Relaxed point defects in TaPd3 (I4/mmm)

Each is one defect in a periodic cell, named by the atoms that it adds and removes. Nearby atoms may have rearranged, and its site needn't be the most stable one. Unless it was free, the lattice is the bulk crystal's, which may come from another functional.

One interstitial C atom (CPd12Ta4), relaxed in r2SCAN with the lattice free:
17
Lattice="3.9395 3.9671 0 7.879 0 0 -19.6975 0 -8.0576" pbc="T T T"
C -17.727 0.008 -8.051
Ta -15.652 0.008 -8.051
Ta -11.923 0.008 -8.051
Pd -13.787 1.895 -8.051
Pd -9.848 2.088 -8.051
Pd -13.787 0.008 -5.983
Pd -11.817 1.991 -5.992
Pd -7.878 1.991 -5.992
Pd -9.848 0.008 -5.918
Pd -7.878 0.008 -4.023
Pd -3.938 0.008 -4.023
Ta -5.908 1.991 -4.023
Ta -1.969 1.991 -4.023
Pd -1.969 0.008 -2.062
Pd 1.971 0.008 -2.127
Pd 0.001 1.991 -2.054
Pd 3.941 1.991 -2.054
